Relaxed point defects in GaTe (C2/m)

Each is one defect in a periodic cell, named by the atoms that it adds and removes. Nearby atoms may have rearranged, and its site needn't be the most stable one. Unless it was free, the lattice is the bulk crystal's, which may come from another functional.

One interstitial Zn atom (Ga48Te48Zn, charge +1, atomic moments summing to 0.6 μB), relaxed in r2SCAN+rVV10:
97
Lattice="-8.7972 10.2096 0.063 -11.5065 -2.0419 10.2524 6.0879 10.2096 10.1263" pbc="T T T"
Ga -7.923 10.205 0.901
Ga -5.385 4.09 3.1
Ga -5.4 8.177 3.098
Te -3.689 2.039 3.309
Te -0.219 4.057 3.309
Te -3.694 6.137 3.304
Te -8.957 6.119 3.388
Te -8.969 10.192 3.384
Ga -7.491 4.079 4.297
Ga -7.498 8.157 4.308
Ga -7.538 12.248 4.31
Ga -3.977 2.039 5.936
Ga -3.984 6.137 5.932
Ga -12.78 8.163 6.021
Ga -4.001 10.223 5.95
Ga -4.009 14.304 6.032
Te -2.493 4.086 6.796
Te -7.794 0.001 6.926
Te -7.8 4.08 6.933
Te 0.948 6.118 6.907
Te -7.799 8.157 6.939
Te -2.526 8.178 6.851
Te -11.316 10.208 6.927
Te 0.979 10.21 6.868
Te -7.812 12.24 6.937
Te -2.539 12.254 6.89
Te -11.329 6.121 6.95
Ga -6.099 2.048 7.112
Ga -6.098 6.11 7.119
Ga 2.654 8.153 7.116
Ga -6.103 10.198 7.148
Ga -14.89 8.17 7.209
Ga -6.137 14.29 7.183
Ga -3.476 4.085 9.276
Ga -3.542 8.193 9.341
Ga -12.409 2.041 9.417
Ga -12.397 6.118 9.418
Ga -12.345 10.185 9.409
Ga -3.587 12.248 9.374
Ga -3.593 16.335 9.391
Te 3.492 8.167 9.642
Te 3.484 12.251 9.619
Te -5.226 2.069 9.666
Te -14.108 4.086 9.735
Te -5.22 6.101 9.669
Te -14.081 8.182 9.745
Te -5.283 10.196 9.682
Te -5.299 14.292 9.71
Te -0.097 10.22 10.696
Te -8.849 12.214 10.743
Te -0.116 14.297 10.694
Te -8.847 16.364 10.749
Te -8.927 4.074 10.786
Te -17.719 6.131 10.817
Te -8.908 8.145 10.759
Te -17.734 10.214 10.81
Ga -1.789 8.178 11.012
Ga -1.813 12.257 11.026
Ga -10.499 14.294 11.007
Ga -1.817 16.337 11.039
Ga -10.65 2.037 11.085
Ga -10.638 6.12 11.087
Ga -10.592 10.203 11.08
Zn -5.132 4.081 11.968
Ga 0.707 10.209 13.229
Ga -8.141 8.215 13.293
Ga -16.953 10.169 13.341
Ga -8.053 12.243 13.28
Ga -8.052 16.341 13.284
Ga -8.234 4.077 13.357
Te -2.86 8.168 13.48
Te -11.674 10.212 13.548
Te -6.375 10.185 13.521
Te -2.864 12.25 13.503
Te -11.525 14.291 13.514
Te -6.379 14.29 13.523
Te -6.374 18.387 13.521
Te -11.718 6.135 13.562
Te -6.489 6.105 13.573
Te -15.21 8.181 13.572
Te -15.283 12.262 13.629
Ga -1.401 10.214 14.421
Ga -10.335 4.071 14.53
Ga -10.242 8.148 14.499
Ga -10.149 12.17 14.499
Ga -10.149 16.415 14.498
Ga -6.72 6.114 16.225
Ga -6.703 10.198 16.151
Ga -6.698 14.289 16.151
Te -5.246 8.163 17.086
Te -10.516 12.246 17.107
Te -5.25 12.245 17.075
Te -10.511 16.34 17.108
Te -14.035 14.293 17.163
Ga -8.816 10.198 17.334
Ga -8.815 14.288 17.322
Ga -6.314 8.169 19.562

One interstitial Cl atom (ClGa24Te24, charge +1), loosely relaxed in r2SCAN+rVV10:
49
Lattice="-8.7972 6.1258 0.063 -2.7093 4.0839 10.1894 8.7972 10.2096 -0.063" pbc="T T T"
Te 2.552 6.147 0.49
Te -6.212 8.173 0.511
Te 2.56 10.202 0.483
Te 2.601 14.278 0.468
Ga 0.868 4.087 0.775
Ga 0.833 8.179 0.809
Ga 0.888 12.266 0.826
Ga -7.882 6.12 0.858
Ga 3.38 6.16 3.023
Ga -5.383 8.207 3.045
Ga 3.404 10.239 3.021
Te 5.25 12.248 2.954
Ga 3.467 14.293 3
Te -3.679 6.152 3.244
Te -0.17 4.094 3.253
Te -0.206 8.187 3.279
Te -3.7 10.254 3.275
Te -0.176 12.275 3.283
Te -3.704 14.314 3.321
Te -0.125 16.321 3.264
Ga 1.26 6.137 4.197
Ga -7.495 8.176 4.233
Ga 1.257 10.21 4.219
Ga 1.336 14.258 4.21
Ga 5.629 12.25 5.556
Cl 3.334 12.074 5.79
Ga -4.037 6.115 5.854
Ga -4.028 10.212 5.895
Ga -4.058 14.331 5.931
Te 0.976 6.111 6.829
Te -2.607 8.135 6.818
Te -2.448 4.171 6.863
Te -7.8 8.144 6.864
Te 0.698 10.044 6.879
Te -2.613 12.258 6.859
Te 0.814 14.38 6.851
Te -2.439 16.246 6.907
Ga -6.129 6.075 7.079
Ga 2.624 8.188 7.076
Ga -6.126 10.198 7.098
Ga 1.972 12.196 7.643
Ga -3.611 8.178 9.301
Ga -3.646 12.243 9.334
Ga 5.214 14.296 9.256
Ga -3.601 16.306 9.349
Te -5.296 6.11 9.585
Te -5.34 10.198 9.638
Te 3.533 12.251 9.704
Te -5.337 14.312 9.661

One interstitial Cl atom (ClGa24Te24, atomic moments summing to 0.6 μB), loosely relaxed in r2SCAN+rVV10:
49
Lattice="-8.7972 6.1258 0.063 -2.7093 4.0839 10.1894 8.7972 10.2096 -0.063" pbc="T T T"
Te 2.485 14.294 0.434
Te 2.529 6.146 0.497
Te -6.258 8.168 0.533
Te 2.491 10.194 0.464
Ga 0.833 4.09 0.776
Ga 0.794 8.169 0.827
Ga -7.974 6.143 0.881
Ga 0.811 12.248 0.864
Te 5.164 12.251 2.768
Ga 3.435 14.271 2.944
Ga 3.358 6.158 3.036
Ga 3.412 10.273 2.98
Ga -5.403 8.187 3.057
Te -3.693 6.14 3.234
Te -0.208 4.096 3.261
Te -0.197 8.21 3.315
Te -3.729 10.246 3.29
Te -0.194 12.27 3.343
Te -0.169 16.317 3.301
Te -3.731 14.315 3.355
Ga 1.237 6.133 4.212
Ga -7.526 8.171 4.232
Ga 1.31 10.237 4.224
Ga 1.342 14.257 4.21
Ga 6.186 12.217 5.381
Cl 3.638 12.22 5.737
Ga -3.985 6.085 5.865
Ga -4.054 10.207 5.918
Ga -4.019 14.33 5.987
Te 0.953 6.124 6.843
Te -2.598 8.161 6.807
Te 0.85 14.342 6.839
Te -7.838 8.132 6.855
Te 0.815 10.087 6.86
Te -2.628 12.218 6.895
Te -2.412 4.248 6.982
Ga -6.126 6.081 7.009
Ga 2.65 8.155 7.082
Ga -6.169 10.189 7.095
Te -2.461 16.157 7.086
Ga 2.205 12.213 7.476
Ga -3.634 8.165 9.277
Ga 5.159 14.326 9.264
Ga -3.692 12.226 9.361
Ga -3.689 16.279 9.422
Te -5.356 6.138 9.527
Te -5.376 10.173 9.636
Te 3.48 12.271 9.72
Te -5.412 14.271 9.7

One interstitial Cl atom (ClGa48Te48, charge -1), relaxed in r2SCAN+rVV10:
97
Lattice="-8.7972 10.2096 0.063 -11.5065 -2.0419 10.2524 6.0879 10.2096 10.1263" pbc="T T T"
Ga -7.91 10.216 0.839
Ga -5.381 4.096 3.028
Ga -5.394 8.17 3.034
Te -3.676 6.143 3.166
Te -3.644 2.087 3.285
Te -0.204 4.07 3.26
Te -8.969 6.135 3.315
Te -8.975 10.222 3.301
Ga -7.502 4.083 4.205
Ga -7.511 8.183 4.211
Ga -7.525 12.253 4.251
Ga -4.014 6.138 5.789
Ga -4 2.073 5.913
Ga -4.02 10.209 5.905
Ga -4.015 14.294 5.932
Ga -12.811 8.186 5.997
Te -7.842 4.08 6.813
Te -2.556 4.125 6.802
Te -7.858 8.188 6.814
Te -2.564 8.164 6.786
Te 0.971 10.212 6.849
Te -2.561 12.248 6.844
Te -7.788 0.043 6.944
Te -11.35 6.133 6.906
Ga -6.164 6.138 6.878
Te 0.959 6.115 6.853
Te -11.358 10.228 6.923
Te -7.831 12.255 6.88
Ga -6.1 2.077 7.123
Ga 2.65 8.157 7.108
Ga -6.135 10.204 7.086
Ga -6.124 14.287 7.123
Ga -14.91 8.181 7.201
Ga -3.634 4.147 9.3
Ga -3.64 8.139 9.291
Ga -3.608 12.226 9.332
Ga -3.617 16.331 9.334
Ga -12.38 2.033 9.378
Ga -12.383 6.132 9.39
Te -5.447 6.143 9.356
Ga -12.397 10.242 9.414
Te 3.485 8.17 9.635
Te -5.34 10.209 9.621
Te 3.517 12.242 9.605
Te -5.31 2.071 9.656
Te -14.075 4.081 9.707
Te -14.083 8.177 9.732
Te -5.309 14.284 9.657
Te -0.143 14.288 10.627
Te -8.921 4.078 10.74
Te -8.934 8.173 10.741
Te -0.122 10.193 10.682
Te -8.928 12.26 10.747
Te -17.727 6.126 10.755
Te -17.716 10.215 10.787
Te -8.924 16.343 10.756
Ga -10.628 2.046 11.047
Ga -1.819 12.216 10.975
Ga -1.834 16.334 10.969
Ga -10.623 6.127 11.059
Ga -1.925 8.117 11.051
Ga -10.621 10.237 11.07
Ga -10.719 14.365 11.117
Cl -3.77 6.138 11.791
Ga 0.737 10.27 13.196
Ga -8.161 4.063 13.291
Ga -8.139 8.177 13.283
Ga -16.915 10.219 13.326
Ga -8.049 12.189 13.253
Ga -8.113 16.338 13.282
Te -11.679 6.12 13.537
Te -15.216 8.179 13.527
Te -6.347 10.142 13.469
Te -2.862 12.249 13.451
Te -6.4 14.285 13.483
Te -6.409 18.389 13.504
Te -6.512 6.104 13.559
Te -2.749 8.303 13.625
Te -11.676 10.218 13.553
Te -15.22 12.261 13.556
Te -11.553 14.158 13.682
Ga -10.26 4.052 14.472
Ga -10.241 8.175 14.466
Ga -1.308 10.301 14.465
Ga -10.098 12.162 14.524
Ga -10.206 16.335 14.493
Ga -6.702 10.191 16.094
Ga -6.714 14.294 16.1
Ga -6.765 6.119 16.167
Te -5.259 8.146 17.043
Te -5.257 12.243 17.025
Te -10.48 12.208 17.134
Te -14.069 14.29 17.113
Te -10.498 16.33 17.123
Ga -8.792 10.177 17.323
Ga -8.81 14.278 17.308
Ga -6.303 8.155 19.513

One interstitial Cu atom (CuGa24Te24, charge +3), loosely relaxed in r2SCAN+rVV10:
49
Lattice="-8.7972 6.1258 0.063 -2.7093 4.0839 10.1894 8.7972 10.2096 -0.063" pbc="T T T"
Te 2.598 6.132 0.452
Te -6.193 8.193 0.503
Te 2.622 10.217 0.465
Te 2.621 14.3 0.48
Ga 0.883 4.107 0.777
Ga -7.868 6.153 0.798
Ga 0.904 8.183 0.796
Ga 0.944 12.26 0.84
Ga 3.366 6.121 2.975
Ga -5.396 8.168 3.015
Ga 3.389 10.197 2.999
Ga 3.382 14.325 3.024
Te -0.21 4.117 3.267
Te -3.726 6.15 3.349
Te -0.204 8.202 3.268
Te -3.748 10.225 3.347
Te -0.196 12.264 3.293
Te 5.078 12.267 3.318
Te -3.735 14.294 3.341
Te -0.202 16.323 3.287
Ga 1.234 6.162 4.182
Ga -7.528 8.214 4.219
Ga 1.252 10.218 4.195
Ga 1.253 14.272 4.238
Cu -1.301 17.785 5.214
Ga -3.955 6.13 5.974
Ga -3.953 10.183 5.973
Ga 4.819 12.244 5.959
Ga -3.96 14.224 5.951
Te 1.035 6.135 6.808
Te 1.037 10.189 6.825
Te -2.506 4.074 6.911
Te -7.778 8.151 6.871
Te -2.512 8.152 6.898
Te -2.506 12.211 6.887
Te 1.011 14.266 6.855
Te -2.521 16.264 6.927
Ga -6.092 6.093 7.175
Ga -6.089 10.248 7.183
Ga 2.688 12.237 7.154
Ga -6.072 14.305 7.19
Ga 5.146 14.319 9.325
Ga -3.635 8.19 9.361
Ga -3.605 12.258 9.367
Ga -3.618 16.368 9.477
Te -5.335 6.159 9.717
Te -5.332 10.236 9.715
Te 3.468 12.274 9.676
Te -5.302 14.311 9.716

One interstitial Cu atom (CuGa24Te24, charge -1), loosely relaxed in r2SCAN+rVV10:
49
Lattice="-8.7972 6.1258 0.063 -2.7093 4.0839 10.1894 8.7972 10.2096 -0.063" pbc="T T T"
Te 2.576 10.269 0.43
Te 2.549 14.278 0.45
Te 2.603 6.131 0.518
Te -6.211 8.157 0.576
Ga 0.899 4.092 0.824
Ga 0.913 8.2 0.838
Ga 0.841 12.264 0.788
Ga -7.929 6.129 0.939
Ga 3.399 10.199 2.977
Ga 3.379 14.314 2.986
Ga -5.39 8.175 3.116
Ga -5.353 12.265 3.111
Te -0.418 12.262 3.161
Te 5.255 12.267 3.21
Te -0.137 4.11 3.297
Te -3.686 6.144 3.341
Te -0.059 8.252 3.315
Te -3.684 10.196 3.31
Te -3.647 14.287 3.293
Te -0.102 16.29 3.35
Ga 1.318 6.157 4.208
Ga -7.511 8.146 4.283
Ga 1.295 10.549 4.322
Ga 1.29 13.967 4.317
Cu 3.001 12.259 4.517
Ga -4.009 10.186 5.939
Ga -4.022 14.297 5.91
Ga -4.038 6.065 5.959
Ga 4.956 12.253 5.992
Te 0.993 6.11 6.844
Te -2.466 4.119 6.941
Te -7.808 8.143 6.918
Te -2.582 8.114 6.87
Te -2.578 12.231 6.864
Ga 2.588 12.229 6.913
Te -2.497 16.257 6.9
Ga 2.656 8.184 7.048
Te 0.882 10.148 6.96
Te 0.872 14.283 6.96
Ga -6.118 10.187 7.135
Ga -6.16 6.047 7.152
Ga 5.19 14.278 9.332
Ga -3.636 16.345 9.33
Ga -3.594 8.154 9.355
Ga -3.582 12.251 9.366
Te 3.472 12.266 9.557
Te -5.304 6.127 9.681
Te -5.292 10.21 9.673
Te -5.312 14.284 9.651

One interstitial Cu atom (CuGa24Te24, charge -3), loosely relaxed in r2SCAN+rVV10:
49
Lattice="-8.7972 6.1258 0.063 -2.7093 4.0839 10.1894 8.7972 10.2096 -0.063" pbc="T T T"
Te 2.658 10.226 0.148
Te 2.681 14.302 0.414
Te 2.604 6.167 0.527
Te -6.144 8.198 0.573
Ga 0.977 4.121 0.849
Ga -7.77 6.063 0.81
Ga 0.846 8.368 0.83
Ga 0.305 11.286 1.059
Cu -1.358 9.934 2.078
Ga 3.558 10.293 2.657
Ga 3.587 14.402 2.858
Ga -5.293 8.186 3.099
Ga -5.244 12.361 3.057
Te 5.259 12.359 3.182
Te -3.513 14.331 3.178
Te -0.036 16.316 3.23
Te -0.027 4.101 3.325
Te -3.508 6.244 3.334
Te 0.225 8.245 3.428
Te -3.601 10.224 3.415
Te 0.256 12.164 3.591
Ga 1.555 14.359 4.185
Ga 1.497 6.064 4.323
Ga -7.423 8.131 4.276
Ga 2.004 10.087 4.546
Ga -4.663 14.718 5.644
Ga 4.615 12.225 5.765
Ga -3.965 6.158 5.948
Ga -3.983 10.265 6.062
Te -2.633 4.019 6.819
Te -2.795 12.439 6.848
Te 0.977 14.382 6.785
Te -2.779 16.309 6.803
Te 0.888 5.974 6.908
Te -7.818 8.1 6.907
Te -2.517 8.179 6.935
Ga -6.077 6.106 7.147
Te 0.827 10.243 7.058
Ga 2.561 12.236 7.097
Ga -6.136 10.144 7.192
Ga 2.47 8.116 7.328
Ga 5.263 14.273 9.279
Ga -3.544 8.172 9.416
Ga -3.646 12.298 9.351
Ga -3.596 16.372 9.368
Te 3.49 12.304 9.593
Te -5.234 6.125 9.682
Te -5.272 10.192 9.724
Te -5.385 14.289 9.857

One interstitial Cu atom (CuGa24Te24, charge -2, atomic moments summing to 0.6 μB), loosely relaxed in r2SCAN+rVV10:
49
Lattice="-8.7972 6.1258 0.063 -2.7093 4.0839 10.1894 8.7972 10.2096 -0.063" pbc="T T T"
Te 2.579 10.268 0.435
Te 2.551 14.275 0.446
Te 2.608 6.139 0.511
Te -6.203 8.163 0.568
Ga 0.9 4.096 0.826
Ga 0.911 8.198 0.839
Ga 0.832 12.264 0.803
Ga -7.921 6.131 0.936
Ga 3.424 10.207 2.98
Ga 3.393 14.305 2.99
Ga -5.371 8.179 3.111
Ga -5.33 12.261 3.111
Te -0.401 12.257 3.193
Te 5.285 12.265 3.199
Te -0.126 4.106 3.309
Te -3.672 6.146 3.336
Te -0.054 8.241 3.313
Te -3.652 10.189 3.28
Te -3.625 14.294 3.287
Te -0.083 16.304 3.343
Ga 1.332 6.156 4.215
Ga -7.49 8.148 4.291
Ga 1.321 10.538 4.349
Ga 1.307 13.976 4.356
Cu 3.03 12.26 4.509
Ga -4.023 10.189 5.915
Ga -4.04 14.304 5.903
Ga -4.057 6.056 5.953
Ga 4.952 12.258 6.022
Te -2.443 4.15 6.94
Te 0.972 6.117 6.852
Te -7.822 8.139 6.924
Te -2.602 8.113 6.861
Te -2.587 12.234 6.856
Ga 2.521 12.235 6.879
Te -2.494 16.233 6.91
Ga 2.633 8.187 7.042
Te 0.831 10.109 6.966
Te 0.822 14.32 6.993
Ga -6.141 10.191 7.119
Ga -6.182 6.039 7.153
Ga 5.199 14.273 9.321
Ga -3.64 16.346 9.33
Ga -3.601 8.149 9.353
Ga -3.586 12.249 9.359
Te 3.469 12.266 9.544
Te -5.319 14.282 9.647
Te -5.307 6.115 9.681
Te -5.297 10.207 9.669

One interstitial Cu atom (CuGa24Te24, atomic moments summing to 0.6 μB), relaxed in r2SCAN+rVV10:
49
Lattice="-8.7972 6.1258 0.063 -2.7093 4.0839 10.1894 8.7972 10.2096 -0.063" pbc="T T T"
Te 2.595 6.135 0.513
Te 2.553 10.253 0.489
Te 2.558 14.259 0.502
Te -6.198 8.16 0.566
Ga 0.897 4.087 0.818
Ga 0.887 8.18 0.841
Ga 0.815 12.263 0.827
Ga -7.907 6.129 0.907
Ga 3.419 10.24 2.992
Ga 3.414 14.284 3.006
Ga -5.395 8.18 3.108
Ga -5.382 12.256 3.109
Te -0.369 12.285 3.245
Te 5.275 12.259 3.181
Te -0.147 4.106 3.293
Te -3.703 6.123 3.337
Te -0.091 8.239 3.326
Te -3.689 10.204 3.317
Te -3.698 14.311 3.313
Te -0.109 16.314 3.316
Ga 1.303 6.141 4.23
Ga -7.506 8.165 4.294
Ga 1.263 10.428 4.297
Ga 1.258 14.119 4.294
Cu 2.984 12.272 4.498
Ga -4.004 10.186 5.948
Ga 4.974 12.243 5.938
Ga -4.023 14.289 5.945
Ga -4.018 6.085 5.961
Te -2.464 4.103 6.895
Te 0.987 6.101 6.858
Te -7.808 8.144 6.927
Te -2.559 8.123 6.867
Te 0.897 10.153 6.928
Te -2.571 12.231 6.879
Ga 2.592 12.229 6.921
Te 0.898 14.299 6.932
Te -2.498 16.262 6.898
Ga -6.138 6.071 7.146
Ga 2.655 8.164 7.072
Ga -6.114 10.182 7.141
Ga -3.589 8.153 9.347
Ga 5.221 14.277 9.289
Ga -3.635 16.333 9.333
Ga -3.602 12.241 9.369
Te 3.48 12.272 9.495
Te -5.284 6.11 9.67
Te -5.299 10.195 9.679
Te -5.316 14.287 9.671

One interstitial Cu atom (CuGa48Te48, charge +1), relaxed in r2SCAN+rVV10:
97
Lattice="-8.7972 10.2096 0.063 -11.5065 -2.0419 10.2524 6.0879 10.2096 10.1263" pbc="T T T"
Ga -7.904 10.214 0.891
Ga -5.411 4.089 3.106
Ga -5.396 8.184 3.107
Te -3.695 2.061 3.322
Te -0.079 4.14 3.326
Te -3.711 6.129 3.318
Te -8.964 6.143 3.362
Te -8.978 10.232 3.357
Ga -7.52 4.092 4.291
Ga -7.51 8.19 4.291
Ga -7.496 12.24 4.31
Ga -4.009 2.057 5.947
Ga -4.007 6.14 5.945
Ga -4.009 10.217 5.947
Ga -12.8 8.179 6.004
Ga -4.05 14.301 5.969
Te -7.812 0.01 6.912
Te -7.822 4.091 6.921
Te -2.547 4.097 6.864
Te -11.345 6.134 6.943
Te 0.917 6.116 6.912
Te -7.817 8.177 6.92
Te -2.541 8.181 6.864
Te -11.348 10.221 6.936
Te 0.916 10.236 6.911
Te -7.826 12.251 6.93
Te -2.567 12.275 6.868
Ga 2.615 8.174 6.994
Ga -6.115 2.052 7.137
Ga -6.119 6.131 7.125
Ga -6.114 10.21 7.139
Ga -14.913 8.175 7.189
Ga -6.148 14.301 7.168
Ga -3.593 4.089 9.342
Ga -3.59 8.179 9.345
Ga -12.405 2.046 9.421
Ga -12.429 6.131 9.401
Ga -12.403 10.211 9.413
Ga -3.603 12.258 9.358
Ga -3.58 16.33 9.354
Te 3.511 8.18 9.491
Te 3.497 12.248 9.631
Te -5.298 2.052 9.677
Te -14.113 4.081 9.741
Te -5.293 6.137 9.657
Te -14.115 8.179 9.735
Te -5.304 10.215 9.674
Te -5.303 14.31 9.69
Te -0.117 10.216 10.688
Te -0.127 14.294 10.693
Te -8.936 4.119 10.755
Te -17.71 6.134 10.82
Te -8.944 8.135 10.754
Te -17.711 10.216 10.809
Te -8.904 12.255 10.751
Te -8.914 16.334 10.753
Ga -1.82 8.173 11.003
Ga -1.83 12.253 11.012
Ga -1.816 16.348 11.019
Ga -10.617 2.048 11.066
Ga -10.69 6.126 11.087
Ga -10.616 10.219 11.058
Ga -10.623 14.296 11.065
Ga -8.058 4.131 13.241
Ga -8.07 8.137 13.241
Ga 0.697 10.223 13.224
Ga -16.919 10.196 13.347
Ga -8.101 12.284 13.286
Ga -8.099 16.338 13.288
Te -6.208 6.135 13.392
Te -2.854 8.165 13.489
Te -6.442 10.197 13.529
Te -2.886 12.252 13.49
Te -6.382 14.299 13.513
Te -6.404 18.385 13.498
Te -11.801 6.123 13.558
Te -15.193 8.182 13.571
Te -11.588 10.167 13.573
Te -15.243 12.266 13.594
Te -11.669 14.276 13.551
Ga -1.411 10.224 14.413
Ga -10.237 4.176 14.541
Ga -10.254 8.079 14.537
Ga -10.189 12.26 14.496
Ga -10.205 16.323 14.48
Cu -8.533 6.138 14.744
Ga -6.532 6.136 16.114
Ga -6.717 14.306 16.138
Ga -6.751 10.221 16.156
Te -5.22 8.209 17.057
Te -5.271 12.246 17.065
Te -10.531 12.257 17.115
Te -14.022 14.268 17.119
Te -10.525 16.338 17.105
Ga -8.825 14.296 17.328
Ga -8.849 10.204 17.359
Ga -6.285 8.186 19.539

One interstitial Co atom (CoGa24Te24, charge +3, atomic moments summing to 3.4 μB), loosely relaxed in r2SCAN+rVV10:
49
Lattice="-8.7972 6.1258 0.063 -2.7093 4.0839 10.1894 8.7972 10.2096 -0.063" pbc="T T T"
Te 2.621 6.118 0.445
Te 2.675 14.265 0.414
Te -6.133 8.204 0.509
Te 2.635 10.181 0.465
Ga -7.77 6.14 0.763
Ga 0.906 8.143 0.818
Ga 0.955 12.255 0.817
Ga 0.934 4.089 0.856
Co 5.896 10.307 1.701
Ga 3.387 6.086 2.974
Ga 3.326 10.206 3.027
Ga 3.333 14.392 2.959
Ga -5.428 8.166 3.055
Te -0.251 16.361 3.085
Te -0.217 12.226 3.243
Te -0.198 4.152 3.295
Te -0.17 8.187 3.287
Te 5.035 12.288 3.306
Te -3.711 14.329 3.35
Te -3.728 6.155 3.373
Te -3.713 10.194 3.368
Ga 1.187 14.266 4.147
Ga 1.293 6.166 4.222
Ga -7.586 8.199 4.214
Ga 1.217 10.223 4.257
Ga -3.982 6.093 6.007
Ga -3.971 10.169 5.989
Ga 4.849 12.21 5.982
Ga -3.937 14.308 6.034
Te -2.446 4.058 6.778
Te 1.034 6.122 6.843
Te 0.936 14.254 6.8
Te -7.771 8.127 6.876
Te -2.56 8.121 6.949
Te 1 10.199 6.884
Te -2.53 12.211 6.896
Te -2.457 16.325 6.922
Ga 2.673 12.26 7.102
Ga -6.141 6.039 7.191
Ga -6.11 10.197 7.204
Ga -6.093 14.298 7.181
Ga 5.363 14.265 9.177
Ga -3.607 12.246 9.377
Ga -3.557 16.275 9.396
Ga -3.596 8.205 9.452
Te -5.341 10.216 9.738
Te 3.588 12.312 9.665
Te -5.307 14.303 9.716
Te -5.233 6.014 9.773

One interstitial Co atom (CoGa24Te24, charge +1, atomic moments summing to 1.9 μB), loosely relaxed in r2SCAN+rVV10:
49
Lattice="-8.7972 6.1258 0.063 -2.7093 4.0839 10.1894 8.7972 10.2096 -0.063" pbc="T T T"
Te 2.615 6.123 0.519
Te 2.567 10.213 0.538
Te 2.611 14.28 0.531
Te -6.185 8.166 0.563
Ga 0.906 4.087 0.824
Ga 0.893 8.146 0.832
Ga 0.861 12.276 0.831
Ga -7.889 6.123 0.853
Ga 3.489 10.201 3.012
Ga 3.493 14.316 3.024
Ga -5.368 8.208 3.098
Ga -5.377 12.241 3.114
Te 5.251 12.255 3.114
Te -0.155 4.097 3.292
Te -3.666 6.159 3.337
Te -0.1 8.186 3.325
Te -3.647 10.23 3.336
Te -3.664 14.279 3.336
Te -0.089 16.338 3.288
Te -0.083 12.264 3.382
Ga 1.317 6.093 4.258
Ga -7.474 8.2 4.302
Co 2.734 12.258 4.316
Ga 1.331 10.148 4.353
Ga 1.323 14.358 4.351
Ga 4.805 12.254 5.759
Ga -4.037 6.133 5.956
Ga -4.002 10.192 5.964
Ga -4.044 14.268 5.969
Te -2.589 4.051 6.819
Te -2.614 16.34 6.846
Te 0.959 6.08 6.88
Te -2.555 8.13 6.889
Te -7.832 8.159 6.929
Te 0.886 10.122 6.943
Te -2.569 12.24 6.908
Ga 2.496 12.245 6.876
Te 0.869 14.358 6.939
Ga -6.137 6.124 7.171
Ga -6.116 10.18 7.158
Ga -6.144 14.241 7.194
Ga 5.205 14.265 9.252
Ga -3.64 16.347 9.34
Ga -3.583 8.173 9.367
Ga -3.611 12.232 9.385
Te 3.447 12.27 9.425
Te -5.267 6.118 9.679
Te -5.311 10.197 9.696
Te -5.303 14.287 9.719

One interstitial Co atom (CoGa24Te24, charge -1), relaxed in r2SCAN+rVV10:
49
Lattice="-8.7972 6.1258 0.063 -2.7093 4.0839 10.1894 8.7972 10.2096 -0.063" pbc="T T T"
Te 2.574 6.148 0.531
Te 2.529 10.266 0.529
Te 2.575 14.236 0.531
Te -6.215 8.137 0.575
Ga 0.896 4.079 0.821
Ga 0.781 12.277 0.85
Ga -7.908 6.073 0.933
Ga 0.872 8.204 0.877
Ga 3.466 10.429 3.017
Ga 3.508 14.109 3.041
Ga 3.411 6.149 3.054
Ga -5.393 8.154 3.113
Te 5.457 12.235 3.094
Te 5.018 8.252 3.242
Te -0.506 12.283 3.207
Te -0.116 4.103 3.303
Te -3.722 6.085 3.329
Te -3.711 10.201 3.321
Te 0.012 8.338 3.393
Te 0.024 16.18 3.382
Ga 1.313 6.161 4.249
Ga -7.494 8.124 4.302
Ga 1.311 10.667 4.39
Co 3.13 12.271 4.442
Ga 1.323 13.851 4.4
Ga 4.986 12.264 5.782
Ga -4.025 10.195 5.949
Ga -4.07 14.368 5.938
Ga -4.042 6.031 5.953
Ga 2.533 12.242 6.742
Te -2.6 8.108 6.85
Te -2.453 4.08 6.887
Te 0.993 6.111 6.874
Te -7.791 8.125 6.933
Te -2.628 12.272 6.874
Te -2.506 16.31 6.867
Te 0.789 10.163 6.991
Te 0.798 14.3 7.008
Ga -6.169 5.992 7.133
Ga 2.605 8.237 7.075
Ga -6.126 10.181 7.15
Ga -3.59 8.142 9.341
Ga 5.235 14.24 9.282
Ga -3.63 16.368 9.308
Ga -3.614 12.264 9.385
Te 3.455 12.276 9.357
Te -5.264 6.085 9.647
Te -5.297 10.194 9.683
Te -5.325 14.315 9.669

One interstitial Co atom (CoGa24Te24, atomic moments summing to 1 μB), loosely relaxed in r2SCAN+rVV10:
49
Lattice="-8.7972 6.1258 0.063 -2.7093 4.0839 10.1894 8.7972 10.2096 -0.063" pbc="T T T"
Te 2.588 6.138 0.543
Te 2.562 10.222 0.527
Te 2.611 14.268 0.495
Te -6.193 8.16 0.564
Ga 0.899 4.083 0.823
Ga 0.855 12.277 0.804
Ga -7.89 6.102 0.879
Ga 0.877 8.177 0.869
Ga 3.478 10.315 3.001
Ga 3.498 14.203 2.994
Ga -5.363 8.197 3.099
Te 5.351 12.249 3.076
Ga -5.377 12.258 3.129
Te -0.14 4.098 3.297
Te -3.701 6.12 3.331
Te -3.654 10.231 3.336
Te -0.156 12.273 3.297
Te -3.708 14.323 3.321
Te -0.008 16.265 3.333
Te -0.036 8.255 3.38
Ga 1.318 6.114 4.266
Ga -7.466 8.176 4.296
Ga 1.353 10.338 4.436
Co 2.919 12.261 4.397
Ga 1.364 14.173 4.432
Ga 4.872 12.265 5.74
Ga -4.069 6.079 5.947
Ga -4.089 14.313 5.949
Ga -4.019 10.196 5.959
Te -2.539 4.065 6.83
Ga 2.434 12.243 6.769
Te -2.59 16.329 6.824
Te 0.962 6.085 6.888
Te -7.816 8.15 6.923
Te -2.594 8.108 6.863
Te -2.612 12.263 6.897
Te 0.793 10.109 7.016
Te 0.783 14.363 7.008
Ga 2.613 8.167 7.135
Ga -6.171 6.061 7.165
Ga -6.123 10.182 7.158
Ga 5.221 14.242 9.253
Ga -3.624 16.365 9.31
Ga -3.585 8.156 9.352
Ga -3.613 12.244 9.395
Te 3.444 12.267 9.35
Te -5.254 6.097 9.663
Te -5.306 10.192 9.692
Te -5.299 14.305 9.713
